Relaxed structures: Fm-3m TiN(100) on Pnma NaMgF3(001)

9 cells of TiN(100) on 2 of NaMgF3(001), with [02-1] along [110]; the film is strained by +3.8% and −1.8% in the plane and −0.2% along its normal. The learned potential PET-MAD placed the film on the substrate, for up to three pairs of terminations. DFT then relaxed up to 6 Å on each side of the interface, with the rest of the substrate held and the rest of the film rigid, and the same atoms of each slab alone.

The interface (84 F, 28 Mg, 54 N, 28 Na and 54 Ti atoms), relaxed in r2SCAN+rVV10:
248
Lattice="5.4421 7.5526 0 -5.4421 7.5526 0 0 0 43.2" pbc="T T F"
F 1.722 3.705 6.545
F -3.721 7.629 6.542
F 1.721 7.629 6.542
F 1.722 11.258 6.545
F -0.275 5.665 6.869
F -0.275 13.218 6.869
Na -2.686 5.667 7.047
Na 2.756 5.667 7.047
Na -2.669 9.443 7.314
Na 2.773 9.444 7.314
F -0.299 1.89 7.462
Mg 0.093 3.841 7.495
Mg -5.349 7.49 7.494
Mg 0.093 7.49 7.494
F -0.299 9.443 7.462
Mg 0.093 11.394 7.495
F -1.635 4.049 8.452
F -1.633 7.284 8.453
F 3.809 7.284 8.453
F -1.635 11.602 8.452
F 0.989 4.088 9.164
F -4.453 7.242 9.164
F 0.989 7.242 9.164
F 0.989 11.641 9.164
F -2.94 9.441 9.568
F 2.502 9.441 9.568
Mg 2.701 3.776 10.083
Na -0.324 5.665 10.085
Mg -2.741 7.555 10.083
Mg 2.701 7.555 10.083
Mg 2.701 11.328 10.083
Na -0.324 13.218 10.085
Na 0.245 1.887 10.159
Na 0.245 9.439 10.159
F -2.561 5.666 10.571
F 2.881 5.666 10.571
F -1.125 3.399 11.16
F -1.125 7.931 11.161
F 4.317 7.931 11.161
F -1.125 10.951 11.16
F 1.62 3.395 11.706
F -3.822 7.933 11.706
F 1.62 7.933 11.706
F 1.62 10.948 11.706
F 0.173 5.664 12.245
F 0.173 13.217 12.245
Na -2.425 9.441 12.681
Na 3.017 9.441 12.681
Mg 0 0 12.755
Mg 0 3.776 12.755
Na -3.017 5.664 12.829
Na 2.425 5.664 12.829
Mg 0 7.552 12.755
Mg 0 11.329 12.755
F -0.173 1.888 13.264
F -0.173 9.441 13.264
F -1.62 4.157 13.803
F -1.62 7.172 13.803
F 3.822 7.172 13.803
F -1.62 11.71 13.803
F 1.101 4.157 14.341
F -4.341 7.172 14.341
F 1.101 7.172 14.341
F 1.101 11.71 14.341
F -2.894 9.441 14.88
F 2.548 9.441 14.88
Na -0.296 5.664 15.315
Na -0.296 13.217 15.315
Mg -2.721 3.776 15.389
Mg 2.721 3.776 15.389
Mg -2.721 7.552 15.389
Mg 2.721 7.552 15.389
Na 0.296 1.888 15.463
Na 0.296 9.441 15.463
F -2.548 5.664 15.898
F 2.894 5.664 15.898
F -1.101 3.395 16.437
F -1.101 7.933 16.437
F 4.341 7.933 16.437
F -1.101 10.948 16.437
F 1.62 3.395 16.975
F -3.822 7.933 16.975
F 1.62 7.933 16.975
F 1.62 10.948 16.975
F 0.173 5.664 17.514
F 0.173 13.217 17.514
Na -2.425 9.441 17.949
Na 3.017 9.441 17.949
Mg 0 0 18.023
Mg 0 3.776 18.023
Mg 0 7.552 18.023
Mg 0 11.329 18.023
Na -3.017 5.664 18.097
Na 2.425 5.664 18.097
F -0.173 1.888 18.532
F -0.173 9.441 18.532
F -1.606 4.171 19.06
F 3.83 7.132 19.084
F -1.633 7.219 19.094
F -1.619 11.692 19.117
F 1.115 7.146 19.59
F -4.332 7.199 19.624
F 1.135 11.733 19.579
F 1.094 4.16 19.651
F 2.626 9.411 20.15
F -2.924 9.464 20.27
Mg -2.666 3.773 20.642
Na -0.237 13.251 20.617
Mg 2.703 3.784 20.709
Na -0.265 5.705 20.686
Mg 2.711 7.521 20.674
Mg -2.735 7.563 20.728
Na 0.292 9.383 20.729
Na 0.234 1.822 20.796
F 2.866 5.634 21.234
F -2.529 5.665 21.18
F -1.022 3.468 21.729
F -1.047 7.821 21.749
F 4.359 7.78 21.684
F -1.112 10.895 21.785
F 1.578 10.877 22.062
F 1.473 7.865 22.177
F -3.883 7.977 22.334
F 1.494 3.54 22.507
F 0.515 13.281 22.918
Na -2.53 9.585 23.186
Mg 0.194 11.415 23.241
Na 2.305 5.423 23.414
Na -2.632 6.047 23.388
Mg 5.076 7.369 23.447
Na 2.737 9.422 23.393
Mg -0.268 3.659 23.58
F 0.053 5.683 23.577
Mg 0.11 7.7 23.569
F -0.4 1.698 23.886
F 0.464 9.63 23.95
F -2.154 3.965 24.017
F 3.123 7.301 23.993
F -1.693 7.918 24.128
F -1.363 12.018 24.091
N -0.111 3.544 25.919
N 0.474 7.669 25.921
N 2.267 5.186 26.036
N 4.764 6.871 25.971
N -3.773 8.549 26.034
N 2.882 9.385 26.03
N 1.041 11.888 25.957
Ti -2.305 3.928 26.123
N -1.985 6.015 26.069
Ti 2.677 7.278 26.112
N -1.385 10.196 26.095
Ti -1.063 12.291 26.143
Ti -0.4 1.465 26.158
Ti 2.006 3.087 26.246
Ti 0.151 5.622 26.177
Ti -4.089 6.427 26.237
Ti -1.732 8.118 26.172
Ti 0.714 9.78 26.151
N -2.273 3.921 28.149
N 2.579 7.29 28.139
N -0.443 1.416 28.157
N 1.968 3.095 28.18
Ti -0.174 3.519 28.171
Ti 2.276 5.211 28.184
N 0.166 5.607 28.153
Ti -1.946 6.016 28.198
N -4.082 6.434 28.175
Ti 4.676 6.871 28.178
Ti 0.482 7.7 28.155
N -1.654 8.113 28.178
Ti -3.771 8.537 28.21
Ti 2.873 9.374 28.159
N 0.765 9.789 28.156
Ti -1.34 10.206 28.21
Ti 1.071 11.872 28.178
N -1.048 12.315 28.161
Ti -0.446 1.417 30.238
Ti -2.257 3.919 30.242
Ti 0.146 5.605 30.241
Ti 2.595 7.279 30.233
Ti 0.753 9.794 30.239
Ti -1.056 12.316 30.245
Ti 1.981 3.086 30.258
N -0.141 3.508 30.285
N 2.275 5.186 30.292
N -1.962 6.019 30.299
Ti -4.07 6.442 30.256
N 4.698 6.865 30.288
N 0.464 7.699 30.281
Ti -1.659 8.116 30.254
N -3.776 8.54 30.306
N 2.878 9.378 30.285
N -1.352 10.218 30.305
N 1.063 11.893 30.291
N -0.444 1.406 32.361
N 1.974 3.084 32.361
Ti -0.145 3.505 32.387
N -2.258 3.924 32.361
Ti 2.274 5.183 32.387
N 0.16 5.602 32.361
Ti -1.959 6.022 32.387
N -4.072 6.441 32.361
Ti 4.693 6.862 32.387
N 2.579 7.28 32.361
Ti 0.46 7.701 32.387
N -1.654 8.12 32.361
Ti -3.773 8.54 32.387
Ti 2.879 9.379 32.387
N 0.765 9.798 32.361
Ti -1.354 10.218 32.387
Ti 1.065 11.897 32.387
N -1.049 12.315 32.361
Ti -0.446 1.404 34.462
Ti 1.973 3.083 34.462
N -0.143 3.502 34.481
Ti -2.26 3.922 34.462
N 2.276 5.181 34.481
Ti 0.159 5.6 34.462
N -1.957 6.02 34.481
Ti -4.074 6.439 34.462
N 4.695 6.859 34.481
Ti 2.577 7.279 34.462
N 0.462 7.698 34.481
Ti -1.655 8.118 34.462
N -3.771 8.537 34.481
N 2.881 9.377 34.481
Ti 0.763 9.796 34.462
N -1.352 10.216 34.481
N 1.067 11.894 34.481
Ti -1.051 12.314 34.462
Ti -0.142 3.502 36.451
Ti 2.277 5.18 36.451
Ti -1.956 6.019 36.451
Ti 4.695 6.858 36.451
Ti 0.463 7.697 36.451
Ti -3.77 8.537 36.451
Ti 2.881 9.376 36.451
Ti -1.351 10.215 36.451
Ti 1.067 11.893 36.451
N -0.444 1.405 36.621
N 1.975 3.084 36.621
N -2.258 3.923 36.621
N 0.161 5.601 36.621
N -4.072 6.44 36.621
N 2.58 7.28 36.621
N -1.653 8.119 36.621
N 0.766 9.797 36.621
N -1.048 12.315 36.621

The strained slab of Fm-3m TiN(100) alone (54 N and 54 Ti atoms), relaxed in r2SCAN+rVV10:
108
Lattice="5.4421 7.5526 0 -5.4421 7.5526 0 0 0 24" pbc="T T F"
N -0.121 3.508 6.697
N 2.298 5.187 6.697
N -1.935 6.025 6.697
N 4.716 6.865 6.698
N 0.484 7.704 6.697
N -3.749 8.543 6.697
N 2.902 9.382 6.698
N -1.331 10.221 6.697
N 1.088 11.9 6.698
Ti -0.424 1.41 6.864
Ti 1.995 3.088 6.864
Ti -2.238 3.928 6.863
Ti 0.181 5.606 6.863
Ti -4.052 6.445 6.864
Ti 2.599 7.284 6.864
Ti -1.633 8.123 6.864
Ti 0.786 9.802 6.864
Ti -1.029 12.319 6.864
N -0.423 1.41 8.832
N 1.995 3.089 8.832
N -2.237 3.928 8.832
N 0.181 5.606 8.832
N -4.052 6.445 8.832
N 2.6 7.285 8.832
N -1.633 8.124 8.832
N 0.786 9.802 8.832
N -1.028 12.319 8.832
Ti -0.122 3.508 8.874
Ti 2.298 5.187 8.874
Ti -1.935 6.026 8.874
Ti 4.716 6.865 8.874
Ti 0.483 7.704 8.874
Ti -3.749 8.543 8.874
Ti 2.902 9.383 8.874
Ti -1.33 10.222 8.874
Ti 1.088 11.9 8.874
Ti -0.423 1.411 10.928
Ti 1.996 3.089 10.928
Ti -2.237 3.928 10.928
Ti 0.181 5.607 10.928
Ti -4.051 6.445 10.928
Ti 2.6 7.285 10.928
Ti -1.633 8.124 10.928
Ti 0.786 9.802 10.928
Ti -1.028 12.32 10.928
N -0.121 3.509 10.976
N 2.298 5.187 10.976
N -1.935 6.026 10.976
N 4.717 6.865 10.976
N 0.484 7.704 10.976
N -3.749 8.543 10.976
N 2.902 9.383 10.976
N -1.33 10.222 10.976
N 1.089 11.9 10.976
N -0.422 1.411 13.04
N 1.997 3.089 13.04
N -2.236 3.928 13.04
N 0.183 5.606 13.04
N -4.05 6.446 13.04
N 2.602 7.285 13.04
N -1.631 8.124 13.04
N 0.788 9.802 13.04
N -1.026 12.32 13.04
Ti -0.122 3.509 13.066
Ti 2.297 5.188 13.066
Ti -1.936 6.027 13.066
Ti 4.716 6.866 13.066
Ti 0.483 7.705 13.066
Ti -3.75 8.544 13.066
Ti 2.902 9.384 13.066
Ti -1.331 10.223 13.066
Ti 1.087 11.901 13.066
Ti -0.423 1.409 15.141
Ti 1.995 3.087 15.141
Ti -2.237 3.926 15.141
Ti 0.181 5.605 15.141
Ti -4.051 6.444 15.141
Ti 2.6 7.283 15.141
Ti -1.633 8.122 15.141
Ti 0.786 9.8 15.141
Ti -1.028 12.318 15.141
N -0.12 3.507 15.16
N 2.299 5.185 15.16
N -1.934 6.024 15.16
N 4.717 6.864 15.16
N 0.485 7.703 15.16
N -3.748 8.542 15.16
N 2.903 9.381 15.16
N -1.329 10.22 15.16
N 1.089 11.899 15.16
Ti -0.119 3.506 17.131
Ti 2.299 5.184 17.131
Ti -1.933 6.024 17.131
Ti 4.718 6.863 17.131
Ti 0.485 7.702 17.131
Ti -3.747 8.541 17.131
Ti 2.904 9.38 17.131
Ti -1.329 10.219 17.131
Ti 1.09 11.898 17.131
N -0.421 1.41 17.3
N 1.998 3.088 17.3
N -2.235 3.927 17.3
N 0.184 5.606 17.3
N -4.049 6.445 17.3
N 2.603 7.284 17.3
N -1.63 8.123 17.3
N 0.789 9.802 17.3
N -1.026 12.319 17.3
